Relaxed crystal structures

KNa2FeF6 (Fm-3m), relaxed in r2SCAN+U:
{"group": "Fm-3m", "cell": {"a": 8.703}, "sites": [["Na", "8c", 0.25, 0.25, 0.25], ["K", "4a", 0, 0, 0], ["Fe", "4b", 0.5, 0.5, 0.5], ["F", "24e", 0.2787, 0, 0]]}
